Relaxed point defects in Sn3GeO5 (P21)

Each is one defect in a periodic cell, named by the atoms that it adds and removes. Nearby atoms may have rearranged, and its site needn't be the most stable one. Unless it was free, the lattice is the bulk crystal's, which may come from another functional.

Ge in place of one O atom (Ge9O39Sn24, charge -3, atomic moments summing to 0.6 μB), loosely relaxed in r2SCAN:
72
Lattice="0.6618 0 -10.975 0.3309 -10.0368 -5.4875 -10.4516 0 -5.4737" pbc="T T T"
O -7.733 -9.037 -20.268
Ge -7.081 -9.807 -18.809
O -5.39 -9.316 -18.462
O -2.791 -9.203 -17.561
O -7.999 -9.2 -17.403
O -8.831 -3.141 -17.005
Sn -4.425 -10.03 -16.447
Sn -1.825 -7.528 -16.211
Sn -7.293 -7.529 -16.137
O -5.367 -8.301 -15.714
O 0.047 -8.316 -15.684
O -6.007 -4.126 -15.315
O -2.821 -9.07 -14.94
O -8.08 -9.045 -14.821
O -8.635 -4.327 -14.375
O -3.417 -4.292 -14.386
O -1.47 -6.549 -14.073
Ge -1.711 -4.786 -14.134
Ge -6.994 -4.789 -13.965
O -6.766 -6.55 -13.936
Sn -4.79 -7.504 -13.797
Sn 0.495 -7.628 -13.699
Sn -9.606 -2.549 -13.744
Sn -4.335 -2.502 -13.61
Ge -2.173 -9.84 -13.465
O -7.611 -1.533 -13.354
Ge -7.46 -9.698 -13.298
O -0.536 -9.376 -13.038
O -5.782 -9.225 -12.936
O -1.131 -4.03 -12.633
O -6.324 -4.047 -12.475
O -3.146 -9.146 -12.116
O -8.466 -9.017 -11.982
O -9.179 -3.426 -11.821
O -3.773 -3.235 -11.679
Sn 0.644 -4.998 -11.439
Sn -1.819 -2.44 -11.324
Sn -7.379 -2.584 -11.157
Sn -4.698 -10.022 -10.958
Sn -4.714 -4.969 -10.967
Sn -2.056 -7.583 -10.793
Sn -10.018 -0.216 -10.815
Sn -7.556 -7.483 -10.495
O -0.301 -8.545 -10.189
O -5.638 -8.324 -10.198
O -1.021 -4.045 -10.058
O -6.292 -4.144 -9.802
O -3.057 -9.04 -9.441
O -3.661 -4.283 -8.962
O -1.708 -6.472 -8.678
Ge -1.944 -4.71 -8.696
Ge -9.617 -4.647 -8.683
Sn 0.248 -7.468 -8.355
O -6.886 -6.583 -8.412
Ge -7.311 -4.822 -8.419
Sn -5.005 -7.559 -8.274
Sn -4.708 -2.549 -8.147
Sn -10.07 -2.086 -8.113
O -2.719 -1.558 -8.007
Ge -2.431 -9.783 -7.944
O -7.986 -1.421 -7.78
O -0.86 -9.11 -7.42
O -1.288 -3.922 -7.246
O -6.518 -3.999 -6.989
O -4.061 -3.27 -6.223
Sn -2.146 -2.494 -5.869
Sn 0.214 -5.19 -5.779
Sn -7.581 -2.466 -5.688
Sn -5.052 -4.964 -5.477
O -1.639 -4.258 -4.695
O -2.98 -1.504 -2.55
Sn -0.013 -0.002 -0.039

Ge in place of one Sn atom (Ge9O40Sn23, charge +2), loosely relaxed in r2SCAN:
72
Lattice="0.6618 0 -10.975 0.3309 -10.0368 -5.4875 -10.4516 0 -5.4737" pbc="T T T"
O -7.712 -9.099 -20.386
O -5.698 -9.136 -18.855
O -2.868 -8.979 -17.672
O -8.197 -9.304 -17.559
O -8.828 -3.37 -17.205
Sn -9.781 -5.058 -16.413
Sn -7.21 -7.586 -16.252
Sn -4.196 -9.998 -16.246
Sn -1.73 -7.426 -16.004
O -5.333 -8.366 -15.678
O 0.075 -8.342 -15.567
O -6.053 -4.134 -15.412
O -2.685 -9.085 -14.898
O -8.19 -9.027 -14.905
O -8.709 -4.318 -14.469
O -3.296 -4.267 -14.448
O -6.889 -6.572 -14.117
Ge -7.038 -4.799 -14.067
O -1.408 -6.528 -13.999
Ge -1.634 -4.749 -14.016
Sn -4.962 -7.479 -13.738
Sn 0.579 -7.567 -13.645
Sn -9.754 -2.63 -13.623
Sn -4.318 -2.52 -13.646
O -7.668 -1.73 -13.512
Ge -7.565 -9.762 -13.39
Ge -2.118 -9.815 -13.359
Ge -7.597 -0.004 -13.378
O -5.881 -9.305 -13.005
O -0.496 -9.281 -12.869
O -6.313 -4.139 -12.585
O -0.98 -4.055 -12.521
O -8.712 -8.945 -12.285
O -3.13 -9.109 -12.04
O -9.108 -3.414 -11.744
O -3.767 -3.288 -11.732
Sn -7.213 -2.62 -11.297
Sn -1.864 -2.53 -11.255
Sn -4.874 -9.904 -11.056
Sn -10.076 -9.952 -10.996
Sn -4.655 -5.034 -10.994
Sn -10.094 -5.034 -10.906
Sn -10.105 -0.175 -10.912
Sn -2.006 -7.605 -10.815
O -5.694 -8.013 -10.509
O -0.325 -8.606 -10.107
O -6.376 -4.238 -9.96
O -0.982 -4.173 -9.855
O -3.113 -8.831 -9.285
Ge -6.889 -8.027 -9.255
O -9.031 -4.187 -8.986
O -3.654 -4.159 -8.948
O -7.47 -6.515 -8.554
Ge -7.386 -4.73 -8.587
Ge -2.012 -4.697 -8.494
O -2.133 -6.471 -8.364
Sn 0.45 -7.716 -8.268
Sn -10.054 -2.498 -8.11
Sn -4.667 -2.481 -8.133
Sn -4.091 -7.262 -8.013
Ge -2.429 -9.795 -7.913
O -8.091 -1.484 -7.89
O -2.68 -1.524 -7.898
O -0.823 -9.279 -7.375
O -6.684 -4.066 -7.105
O -1.277 -3.987 -7.039
O -4.133 -3.266 -6.212
Sn -7.623 -2.521 -5.776
Sn -2.22 -2.49 -5.728
Sn -5.07 -4.979 -5.484
O -1.306 -4.119 -4.396
O -2.997 -1.491 -2.453

Ge in place of one Sn atom (Ge9O40Sn23, charge +1, atomic moments summing to 0.8 μB), loosely relaxed in r2SCAN:
72
Lattice="0.6618 0 -10.975 0.3309 -10.0368 -5.4875 -10.4516 0 -5.4737" pbc="T T T"
O -5.597 -9.379 -18.398
O -8.329 -9.264 -17.669
O -2.907 -8.934 -17.67
O -8.852 -3.381 -17.221
Sn -4.428 -9.968 -16.498
Sn -4.364 -5.021 -16.409
Sn -7.261 -7.541 -16.222
Sn -1.636 -7.488 -15.964
O -5.366 -8.3 -15.712
O 0.218 -8.353 -15.465
O -6.037 -4.158 -15.388
O -8.186 -9.054 -14.97
O -2.656 -9.047 -14.907
O -8.707 -4.306 -14.474
O -3.284 -4.253 -14.449
O -6.906 -6.578 -14.12
Ge -7.046 -4.803 -14.051
O -1.383 -6.518 -13.988
Ge -1.623 -4.751 -14.015
Sn -4.945 -7.501 -13.763
Sn -4.319 -2.5 -13.665
Sn -9.745 -2.614 -13.618
Ge -7.564 -9.785 -13.458
Sn 0.645 -7.566 -13.537
Ge -2.147 -9.799 -13.382
O -7.695 -1.753 -13.45
Ge -7.527 -0.019 -13.308
O -5.863 -9.365 -13.123
O -0.532 -9.28 -12.825
O -6.338 -4.151 -12.555
O -1.001 -4.043 -12.515
O -8.694 -8.954 -12.343
O -3.169 -9.117 -12.058
O -9.128 -3.443 -11.752
O -3.771 -3.259 -11.746
Sn -7.26 -2.621 -11.268
Sn -1.87 -2.477 -11.276
Sn -4.937 -9.936 -11.154
Sn -4.675 -5.009 -11.008
Sn -9.891 -9.92 -10.892
Sn -10.112 -5.049 -10.894
Sn 0.623 -5.046 -10.942
Sn -2.063 -7.614 -10.798
O -5.713 -8.084 -10.705
O -0.374 -8.643 -10.081
O -6.356 -4.198 -9.924
O -0.976 -4.114 -9.852
O -7.992 -9.143 -9.365
O -3.134 -8.771 -9.251
Ge -6.525 -7.96 -9.118
O -9.04 -4.154 -9.016
O -3.656 -4.128 -8.984
O -7.604 -6.525 -8.771
Ge -7.413 -4.765 -8.603
Ge -2.021 -4.666 -8.516
O -2.128 -6.443 -8.443
Sn 0.399 -7.74 -8.259
Sn -10.068 -2.486 -8.123
Sn -4.691 -2.481 -8.135
Ge -2.442 -9.74 -7.897
Sn -4.103 -7.172 -7.905
O -8.104 -1.503 -7.919
O -2.706 -1.516 -7.902
O -0.848 -9.25 -7.301
O -6.731 -4.154 -7.086
O -1.311 -3.986 -7.038
O -4.138 -3.322 -6.226
Sn -7.617 -2.58 -5.797
Sn -2.251 -2.492 -5.747
Sn 0.281 -0.179 -5.508
O -1.3 -4.094 -4.386
O -3.025 -1.44 -2.446

Sn in place of one O atom (Ge8O39Sn25, charge +2), loosely relaxed in r2SCAN:
72
Lattice="0.6618 0 -10.975 0.3309 -10.0368 -5.4875 -10.4516 0 -5.4737" pbc="T T T"
Ge -7.193 -9.837 -18.959
O -5.501 -9.352 -18.34
O -2.755 -9.251 -17.486
O -8.152 -9.187 -17.512
O -8.8 -3.364 -17.34
Sn -4.43 -5.002 -16.42
Sn -7.193 -7.605 -16.216
Sn -1.9 -7.64 -16.237
O -0.119 -8.584 -15.636
O -5.368 -8.524 -15.637
O -6.043 -3.974 -15.425
O -8.185 -9.019 -14.803
O -2.879 -9.012 -14.728
O -8.854 -4.006 -14.628
O -3.303 -4.312 -14.391
Ge -7.225 -4.552 -14.255
O -7.188 -6.329 -14.107
Ge -1.639 -4.816 -13.979
O -1.486 -6.583 -13.917
Sn -4.538 -7.906 -13.796
Sn 0.403 -7.594 -13.776
Sn -4.29 -2.607 -13.557
Sn -9.755 -2.37 -13.557
O -2.347 -1.593 -13.435
Ge -7.533 -9.823 -13.346
Ge -2.151 -9.814 -13.28
O -7.714 -1.604 -13.27
O -5.869 -9.368 -12.898
O -0.55 -9.227 -12.805
O -6.633 -4.223 -12.591
O -0.974 -4.05 -12.509
O -3.32 -9.051 -12.125
Sn -6.546 -6.395 -12.077
O -8.565 -9.227 -11.994
O -9.219 -3.329 -11.712
O -3.709 -3.411 -11.62
Sn -7.308 -2.57 -11.245
Sn -1.855 -2.512 -11.232
Sn -4.859 -0.152 -11.091
Sn 0.455 -0.167 -11.147
Sn 0.598 -4.968 -11.043
Sn -10.054 -0.007 -10.866
Sn -2.109 -7.516 -10.551
Sn -4.374 -5.04 -10.573
O -5.834 -8.4 -10.071
O -0.257 -8.366 -10.105
Sn -7.974 -7.908 -10.05
O -6.253 -4.278 -9.908
O -1.041 -4.102 -9.888
O -3.081 -9.078 -9.385
O -8.93 -4.29 -9.03
O -3.57 -4.27 -8.778
O -1.711 -6.546 -8.5
Ge -7.289 -4.794 -8.535
Ge -1.87 -4.782 -8.454
O -7.13 -6.561 -8.394
Sn -9.981 -2.568 -8.266
Sn -5.182 -7.602 -8.203
Sn 0.322 -7.596 -8.215
Sn -4.647 -2.481 -8.027
O -8.032 -1.55 -7.991
Ge -2.476 -9.87 -7.914
O -2.646 -1.528 -7.816
O -0.806 -9.381 -7.469
O -6.631 -3.995 -7.087
O -1.265 -4.051 -6.972
O -4.088 -3.318 -6.145
Sn -7.633 -2.434 -5.881
Sn -2.193 -2.52 -5.659
Sn 0.311 -5.043 -5.498
Sn -5.143 -0.006 -5.374
O -1.294 -4.188 -4.348

Sn in place of one O atom (Ge8O39Sn25, charge +4), loosely relaxed in r2SCAN:
72
Lattice="0.6618 0 -10.975 0.3309 -10.0368 -5.4875 -10.4516 0 -5.4737" pbc="T T T"
Ge -7.157 -9.782 -18.811
O -5.475 -9.366 -18.275
O -2.795 -9.183 -17.488
O -8.164 -9.115 -17.455
O -8.771 -3.339 -17.351
Sn -4.372 -5.054 -16.446
Sn -1.905 -7.58 -16.21
Sn -7.26 -7.601 -16.068
O -0.1 -8.55 -15.697
O -5.428 -8.536 -15.592
O -6.034 -4.117 -15.434
O -8.27 -8.987 -14.687
O -2.904 -8.98 -14.738
O -8.829 -4.097 -14.631
O -3.246 -4.309 -14.479
Ge -7.204 -4.654 -14.241
Ge -1.583 -4.788 -14.033
O -1.388 -6.555 -13.927
O -7.105 -6.409 -13.858
Sn -4.585 -7.752 -13.822
Sn 0.473 -7.592 -13.848
Sn -4.291 -2.654 -13.619
Sn -9.761 -2.41 -13.634
O -2.394 -1.578 -13.419
Ge -2.145 -9.755 -13.299
Ge -7.519 -9.747 -13.255
O -7.736 -1.512 -13.275
O -0.495 -9.228 -12.888
O -5.862 -9.229 -12.817
O -6.714 -4.181 -12.573
O -0.925 -4.004 -12.571
O -3.176 -8.964 -12.018
O -8.5 -9.224 -11.789
Sn -6.713 -6.169 -11.776
O -3.696 -3.541 -11.704
O -9.249 -3.226 -11.723
Sn -1.876 -2.556 -11.261
Sn -7.326 -2.523 -11.251
Sn 0.382 -0.178 -11.172
Sn 0.637 -4.975 -11.112
Sn -10.102 -4.98 -10.997
Sn -4.788 -0.148 -10.965
Sn 0.587 -10.002 -10.945
Sn -4.311 -5.166 -10.688
Sn -2.258 -7.526 -10.512
O -0.368 -8.269 -10.195
O -5.751 -8.467 -10.014
Sn -7.809 -8.141 -10.002
O -6.315 -4.511 -10.001
O -1.031 -4.15 -9.96
O -3.143 -9.052 -9.34
O -8.925 -4.279 -9.061
O -3.589 -4.351 -8.909
O -1.747 -6.559 -8.521
Ge -7.323 -4.88 -8.548
Ge -1.873 -4.786 -8.516
O -7.21 -6.669 -8.413
Sn 0.248 -7.574 -8.252
Sn -9.951 -2.528 -8.27
Sn -5.155 -7.627 -8.115
Sn -4.654 -2.541 -8.097
Ge -2.509 -9.862 -7.886
O -8.011 -1.47 -7.911
O -2.715 -1.465 -7.815
O -0.825 -9.373 -7.497
O -6.611 -4.055 -7.147
O -1.241 -4.014 -7.065
O -4.073 -3.366 -6.231
Sn -7.579 -2.488 -5.886
Sn -2.205 -2.517 -5.715
Sn -5.065 -0.03 -5.421
O -1.259 -4.176 -4.421

Sn in place of one O atom (Ge8O39Sn25, charge -2), loosely relaxed in r2SCAN:
72
Lattice="0.6618 0 -10.975 0.3309 -10.0368 -5.4875 -10.4516 0 -5.4737" pbc="T T T"
O -7.726 -8.978 -20.294
Ge -7.097 -9.791 -18.847
O -5.421 -9.31 -18.437
O -8.061 -9.183 -17.464
O -2.787 -9.23 -17.525
O -8.865 -3.081 -17.008
Sn -7.263 -7.515 -16.132
Sn -1.849 -7.548 -16.146
O -5.353 -8.315 -15.697
O 0.051 -8.272 -15.61
O -6.033 -4.099 -15.365
O -8.086 -9.07 -14.865
O -2.775 -9.113 -14.883
O -8.642 -4.329 -14.487
O -3.477 -4.311 -14.342
Ge -1.767 -4.806 -14.085
O -1.531 -6.572 -13.996
O -6.765 -6.542 -13.996
Ge -6.999 -4.782 -14.015
Sn -4.783 -7.532 -13.776
Sn -9.614 -2.554 -13.812
Sn 0.464 -7.603 -13.617
Sn -4.335 -2.484 -13.617
Ge -2.131 -9.907 -13.42
O -7.643 -1.514 -13.413
Ge -7.481 -9.685 -13.315
O -0.465 -9.503 -12.98
O -5.805 -9.234 -12.925
O -1.144 -4.004 -12.619
O -6.345 -4.041 -12.524
O -3.11 -9.192 -12.089
O -8.481 -8.967 -12.013
O -9.164 -3.468 -11.935
O -3.791 -3.207 -11.675
Sn 0.662 -4.991 -11.274
Sn -1.851 -2.446 -11.313
Sn -7.396 -2.594 -11.216
Sn -10.106 -9.941 -10.965
Sn -4.701 -4.96 -10.99
Sn -4.771 -0.009 -10.955
Sn -10.035 -0.101 -10.913
Sn -2.118 -7.577 -10.768
Sn -7.487 -7.438 -10.513
O -0.335 -8.518 -10.224
O -5.601 -8.333 -10.181
O -0.991 -4.044 -10.017
O -6.216 -4.081 -9.83
O -3.062 -9.052 -9.41
O -3.651 -4.283 -8.969
Sn -9.676 -4.7 -8.773
O -1.713 -6.485 -8.678
Ge -1.951 -4.727 -8.68
O -6.797 -6.557 -8.455
Sn 0.259 -7.453 -8.384
Ge -7.201 -4.792 -8.448
Sn -4.957 -7.584 -8.246
Sn -4.675 -2.535 -8.137
O -2.665 -1.62 -7.991
Ge -2.417 -9.779 -7.912
Sn -10.11 -2.109 -7.944
O -8.034 -1.409 -7.807
O -0.851 -9.079 -7.398
O -1.286 -3.969 -7.214
O -6.461 -3.957 -7.004
O -4.053 -3.273 -6.204
Sn 0.196 -5.239 -5.969
Sn -2.145 -2.55 -5.802
Sn -7.551 -2.44 -5.702
Sn -5.042 -4.961 -5.474
Sn -5.019 -0.001 -5.452
O -1.73 -4.339 -4.679
O -2.967 -1.502 -2.529

Sn in place of one O atom (Ge8O39Sn25, charge -4), loosely relaxed in r2SCAN:
72
Lattice="0.6618 0 -10.975 0.3309 -10.0368 -5.4875 -10.4516 0 -5.4737" pbc="T T T"
O -7.721 -8.98 -20.245
Ge -7.046 -9.779 -18.819
O -5.341 -9.309 -18.523
O -2.798 -9.26 -17.605
O -7.893 -9.204 -17.372
O -8.74 -3.224 -16.646
Sn -9.624 -5.063 -16.437
Sn -1.817 -7.546 -16.298
Sn -7.284 -7.563 -16.166
O 0.066 -8.274 -15.768
O -5.353 -8.296 -15.727
O -6.075 -4.128 -15.332
O -2.855 -9.128 -15.009
O -8.074 -8.975 -14.784
O -3.555 -4.343 -14.375
O -1.563 -6.625 -14.153
O -8.676 -4.433 -14.21
Ge -1.847 -4.863 -14.138
O -6.711 -6.544 -13.856
Ge -6.98 -4.799 -13.928
Sn 0.452 -7.652 -13.757
Sn -4.771 -7.503 -13.815
Sn -9.586 -2.491 -13.683
Sn -4.38 -2.494 -13.594
Ge -2.194 -9.877 -13.531
O -7.574 -1.507 -13.391
Ge -7.451 -9.659 -13.286
O -0.559 -9.391 -13.195
O -5.755 -9.235 -12.948
O -1.325 -4.201 -12.606
O -6.279 -3.982 -12.491
O -3.119 -9.183 -12.146
O -8.43 -9.004 -11.94
O -9.139 -3.433 -11.753
O -3.773 -3.135 -11.657
Sn -1.684 -2.482 -11.475
Sn -7.353 -2.555 -11.119
Sn -4.709 -9.995 -10.97
Sn -4.645 -4.904 -10.968
Sn -4.755 0 -10.977
Sn -2.035 -7.612 -10.86
Sn -10.108 -0.369 -10.888
Sn -7.578 -7.452 -10.501
O -0.341 -8.638 -10.24
O -5.64 -8.267 -10.243
O -0.946 -4.022 -10.012
O -6.26 -4.113 -9.823
O -3.091 -9.016 -9.477
O -3.631 -4.252 -8.958
O -1.728 -6.462 -8.717
Ge -1.919 -4.7 -8.69
Sn -9.785 -4.546 -8.477
Sn 0.244 -7.49 -8.434
O -6.848 -6.549 -8.424
Ge -7.266 -4.786 -8.417
Sn -4.974 -7.543 -8.306
Sn -10.178 -1.793 -8.229
Sn -4.682 -2.526 -8.127
Ge -2.439 -9.794 -8.003
O -2.694 -1.597 -8.011
O -8.04 -1.375 -7.786
O -0.903 -9.073 -7.452
O -1.276 -3.956 -7.208
O -6.445 -3.96 -7.001
O -4.051 -3.234 -6.194
Sn 0.269 -5.233 -5.804
Sn -2.119 -2.534 -5.829
Sn -7.572 -2.432 -5.669
Sn -5.079 -4.945 -5.481
O -1.769 -4.308 -4.683
O -2.965 -1.517 -2.654
Sn -0.017 -0.058 -0.055

Sn in place of one O atom (Ge8O39Sn25, charge +3, atomic moments summing to 0.8 μB), loosely relaxed in r2SCAN:
72
Lattice="0.6618 0 -10.975 0.3309 -10.0368 -5.4875 -10.4516 0 -5.4737" pbc="T T T"
Ge -7.168 -9.819 -18.882
O -5.478 -9.362 -18.315
O -8.145 -9.168 -17.476
O -2.77 -9.208 -17.476
O -8.787 -3.356 -17.349
Sn -4.403 -5.032 -16.438
Sn -1.904 -7.602 -16.216
Sn -7.231 -7.607 -16.145
O -0.118 -8.567 -15.657
O -5.401 -8.522 -15.614
O -6.044 -4.046 -15.445
O -8.233 -9.004 -14.741
O -2.903 -8.982 -14.71
O -8.847 -4.056 -14.63
O -3.27 -4.31 -14.438
Ge -7.217 -4.604 -14.261
O -7.149 -6.371 -13.994
Ge -1.606 -4.8 -14.006
O -1.434 -6.566 -13.916
Sn -4.577 -7.827 -13.794
Sn 0.433 -7.592 -13.805
Sn -4.291 -2.63 -13.593
Sn -9.759 -2.399 -13.59
O -2.376 -1.575 -13.424
Ge -7.523 -9.79 -13.301
Ge -2.152 -9.785 -13.277
O -7.716 -1.566 -13.275
O -5.854 -9.325 -12.865
O -0.519 -9.236 -12.847
O -6.664 -4.195 -12.596
O -0.949 -4.012 -12.545
O -3.239 -9.006 -12.047
O -8.521 -9.232 -11.886
Sn -6.65 -6.27 -11.931
O -3.702 -3.466 -11.664
O -9.224 -3.287 -11.713
Sn -7.308 -2.553 -11.246
Sn -1.869 -2.52 -11.244
Sn 0.412 -0.17 -11.156
Sn 0.609 -4.969 -11.077
Sn -10.105 -5.021 -10.974
Sn -4.824 -0.139 -11.028
Sn 0.655 -10.031 -10.911
Sn -4.334 -5.085 -10.621
Sn -2.186 -7.522 -10.536
O -5.809 -8.438 -10.051
O -0.318 -8.331 -10.15
Sn -7.898 -8.044 -10.033
O -6.284 -4.392 -9.971
O -1.035 -4.113 -9.921
O -3.124 -9.05 -9.348
O -8.933 -4.294 -9.044
O -3.572 -4.304 -8.833
Ge -7.302 -4.839 -8.556
O -1.721 -6.547 -8.502
Ge -1.863 -4.781 -8.482
O -7.166 -6.617 -8.413
Sn -9.969 -2.551 -8.269
Sn -5.168 -7.611 -8.179
Sn 0.287 -7.581 -8.242
Sn -4.659 -2.508 -8.058
O -8.026 -1.514 -7.956
Ge -2.494 -9.856 -7.895
O -2.685 -1.495 -7.811
O -0.81 -9.378 -7.486
O -6.619 -4.024 -7.131
O -1.241 -4.023 -7.02
O -4.08 -3.348 -6.192
Sn -7.609 -2.465 -5.89
Sn -2.202 -2.524 -5.69
Sn -5.107 -0.022 -5.397
O -1.272 -4.187 -4.389

Sn in place of one O atom (Ge8O39Sn25, charge +1, atomic moments summing to 0.6 μB), loosely relaxed in r2SCAN:
72
Lattice="0.6618 0 -10.975 0.3309 -10.0368 -5.4875 -10.4516 0 -5.4737" pbc="T T T"
Ge -7.222 -9.868 -19.009
O -5.52 -9.395 -18.383
O -8.154 -9.201 -17.518
O -2.784 -9.25 -17.511
O -8.788 -3.38 -17.337
Sn -4.394 -4.998 -16.409
Sn -1.88 -7.663 -16.215
Sn -7.21 -7.63 -16.238
O -5.399 -8.593 -15.691
O -0.101 -8.611 -15.604
O -6.029 -3.996 -15.423
O -2.847 -9.063 -14.781
O -8.192 -9.026 -14.805
O -8.837 -4.034 -14.621
O -3.287 -4.316 -14.402
Ge -7.206 -4.587 -14.246
O -7.121 -6.358 -14.091
O -1.458 -6.584 -13.967
Ge -1.626 -4.819 -13.984
Sn -4.524 -7.819 -13.908
Sn 0.443 -7.608 -13.719
Sn -9.734 -2.387 -13.553
Sn -4.3 -2.634 -13.546
O -2.359 -1.588 -13.449
Ge -7.542 -9.786 -13.332
Ge -2.167 -9.799 -13.289
O -7.709 -1.639 -13.231
O -5.899 -9.247 -12.898
O -0.562 -9.245 -12.781
O -6.649 -4.182 -12.595
O -0.971 -4.063 -12.504
O -3.344 -9.027 -12.155
O -8.594 -9.21 -11.985
Sn -6.519 -6.344 -12.016
O -9.223 -3.341 -11.707
O -3.711 -3.489 -11.637
Sn -7.306 -2.583 -11.236
Sn -1.889 -2.534 -11.231
Sn -4.869 -0.192 -11.153
Sn 0.456 -0.177 -11.132
Sn 0.599 -4.984 -11.035
Sn -4.858 -9.977 -10.91
Sn -10.042 -0.024 -10.855
Sn -2.074 -7.51 -10.601
Sn -4.326 -5.139 -10.547
O -5.885 -8.36 -10.078
O -0.244 -8.397 -10.072
Sn -8.072 -7.828 -10.057
O -6.23 -4.335 -9.915
O -1.036 -4.094 -9.885
O -3.077 -9.056 -9.409
O -8.902 -4.262 -9.038
O -3.567 -4.208 -8.748
O -1.707 -6.53 -8.519
Ge -7.271 -4.784 -8.525
Ge -1.882 -4.767 -8.453
O -7.164 -6.551 -8.35
Sn -9.965 -2.562 -8.256
Sn -5.219 -7.611 -8.202
Sn 0.302 -7.598 -8.197
Sn -4.633 -2.465 -8.01
O -8.024 -1.518 -7.95
Ge -2.493 -9.86 -7.932
O -2.649 -1.518 -7.795
O -0.834 -9.367 -7.443
O -6.615 -3.972 -7.084
O -1.266 -4.057 -6.96
O -4.088 -3.277 -6.108
Sn -7.627 -2.438 -5.858
Sn -2.175 -2.497 -5.652
Sn 0.307 -5.047 -5.493
O -1.274 -4.163 -4.331

Sn in place of one O atom (Ge8O39Sn25, charge -1, atomic moments summing to 0.6 μB), loosely relaxed in r2SCAN:
72
Lattice="0.6618 0 -10.975 0.3309 -10.0368 -5.4875 -10.4516 0 -5.4737" pbc="T T T"
O -7.729 -9.004 -20.317
Ge -7.1 -9.797 -18.854
O -5.428 -9.318 -18.439
O -8.077 -9.177 -17.484
O -2.782 -9.227 -17.528
O -8.836 -3.119 -17.022
Sn -9.75 -4.945 -16.522
Sn -1.862 -7.563 -16.157
Sn -7.246 -7.517 -16.149
O -5.356 -8.335 -15.694
O 0.059 -8.268 -15.634
O -6.051 -4.104 -15.376
O -2.768 -9.117 -14.896
O -8.115 -9.048 -14.865
O -8.672 -4.305 -14.471
O -3.475 -4.32 -14.347
Ge -1.767 -4.81 -14.074
O -1.509 -6.575 -13.988
O -6.784 -6.541 -13.999
Ge -7.01 -4.783 -14.023
Sn -4.795 -7.533 -13.777
Sn 0.473 -7.581 -13.659
Sn -9.637 -2.516 -13.72
Sn -4.348 -2.495 -13.638
Ge -2.122 -9.885 -13.422
O -7.655 -1.523 -13.409
Ge -7.491 -9.684 -13.327
O -0.458 -9.442 -12.984
O -5.815 -9.235 -12.933
O -1.103 -4.011 -12.621
O -6.35 -4.035 -12.54
O -3.108 -9.174 -12.095
O -8.489 -8.963 -12.022
O -9.164 -3.504 -11.869
O -3.791 -3.219 -11.701
Sn -1.86 -2.439 -11.353
Sn -7.364 -2.597 -11.221
Sn -4.693 -4.968 -11.002
Sn -4.768 -0.023 -10.956
Sn -10.07 -9.941 -10.931
Sn -10.042 -0.073 -10.932
Sn -2.147 -7.568 -10.772
Sn -7.482 -7.446 -10.527
O -0.307 -8.45 -10.263
O -5.601 -8.339 -10.189
O -0.95 -4.048 -9.98
O -6.231 -4.095 -9.849
O -3.053 -9.068 -9.429
O -3.634 -4.261 -8.993
Sn -9.667 -4.7 -8.819
O -1.72 -6.494 -8.666
Ge -1.954 -4.739 -8.67
Sn 0.252 -7.497 -8.385
O -6.809 -6.571 -8.437
Ge -7.176 -4.803 -8.449
Sn -4.964 -7.595 -8.251
Sn -4.65 -2.521 -8.137
O -2.645 -1.602 -7.971
Ge -2.422 -9.781 -7.92
Sn -10.147 -2.074 -7.888
O -8.056 -1.408 -7.818
O -0.844 -9.101 -7.431
O -1.291 -3.985 -7.197
O -6.46 -3.968 -7.002
O -4.05 -3.29 -6.211
Sn 0.127 -5.266 -6.005
Sn -2.165 -2.537 -5.774
Sn -7.521 -2.44 -5.721
Sn -5.044 -4.977 -5.476
Sn -5.017 -0.005 -5.462
O -1.719 -4.322 -4.665
O -2.976 -1.506 -2.516

Sn in place of one O atom (Ge8O39Sn25, charge -3, atomic moments summing to 0.6 μB), loosely relaxed in r2SCAN:
72
Lattice="0.6618 0 -10.975 0.3309 -10.0368 -5.4875 -10.4516 0 -5.4737" pbc="T T T"
O -7.72 -8.984 -20.274
Ge -7.071 -9.781 -18.826
O -5.379 -9.303 -18.475
O -2.796 -9.234 -17.558
O -7.978 -9.196 -17.408
O -8.815 -3.131 -16.971
Sn -4.438 -10.029 -16.448
Sn -7.287 -7.529 -16.155
Sn -1.838 -7.54 -16.197
O -5.362 -8.293 -15.715
O 0.055 -8.266 -15.664
O -6.026 -4.113 -15.353
O -2.832 -9.114 -14.942
O -8.063 -9.05 -14.837
O -8.635 -4.328 -14.423
O -3.518 -4.335 -14.321
Ge -1.807 -4.838 -14.079
O -1.551 -6.604 -14.044
Ge -6.989 -4.781 -13.991
O -6.76 -6.539 -13.943
Sn -4.792 -7.512 -13.793
Sn -9.586 -2.514 -13.774
Sn 0.444 -7.638 -13.644
Sn -4.363 -2.494 -13.598
Ge -2.175 -9.894 -13.475
O -7.603 -1.507 -13.396
Ge -7.471 -9.673 -13.292
O -0.532 -9.439 -13.08
O -5.789 -9.225 -12.926
O -1.229 -4.106 -12.571
O -6.303 -4.02 -12.516
O -3.137 -9.197 -12.117
O -8.475 -8.962 -11.99
O -9.131 -3.47 -11.905
O -3.786 -3.168 -11.651
Sn -1.791 -2.432 -11.362
Sn 0.675 -4.981 -11.266
Sn -7.374 -2.594 -11.183
Sn -10.118 -9.983 -10.969
Sn -4.713 -10.023 -10.951
Sn -4.66 -4.94 -10.972
Sn -2.062 -7.628 -10.817
Sn -9.991 -0.256 -10.791
Sn -7.529 -7.435 -10.496
O -0.332 -8.62 -10.208
O -5.621 -8.3 -10.208
O -0.97 -4.004 -10
O -6.226 -4.11 -9.83
O -3.076 -9.043 -9.432
O -3.638 -4.281 -8.952
O -1.702 -6.475 -8.708
Ge -1.927 -4.716 -8.683
Sn -9.731 -4.634 -8.74
Sn 0.257 -7.479 -8.411
O -6.825 -6.557 -8.435
Ge -7.23 -4.79 -8.436
Sn -4.957 -7.565 -8.274
Sn -4.676 -2.539 -8.127
Sn -10.144 -1.974 -8.078
O -2.682 -1.613 -8.001
Ge -2.426 -9.784 -7.941
O -8.029 -1.392 -7.765
O -0.875 -9.072 -7.405
O -1.279 -3.982 -7.195
O -6.452 -3.964 -7.005
O -4.048 -3.249 -6.188
Sn 0.249 -5.251 -5.953
Sn -2.122 -2.547 -5.802
Sn -7.576 -2.441 -5.696
Sn -5.043 -4.95 -5.468
O -1.772 -4.324 -4.656
O -2.966 -1.509 -2.566
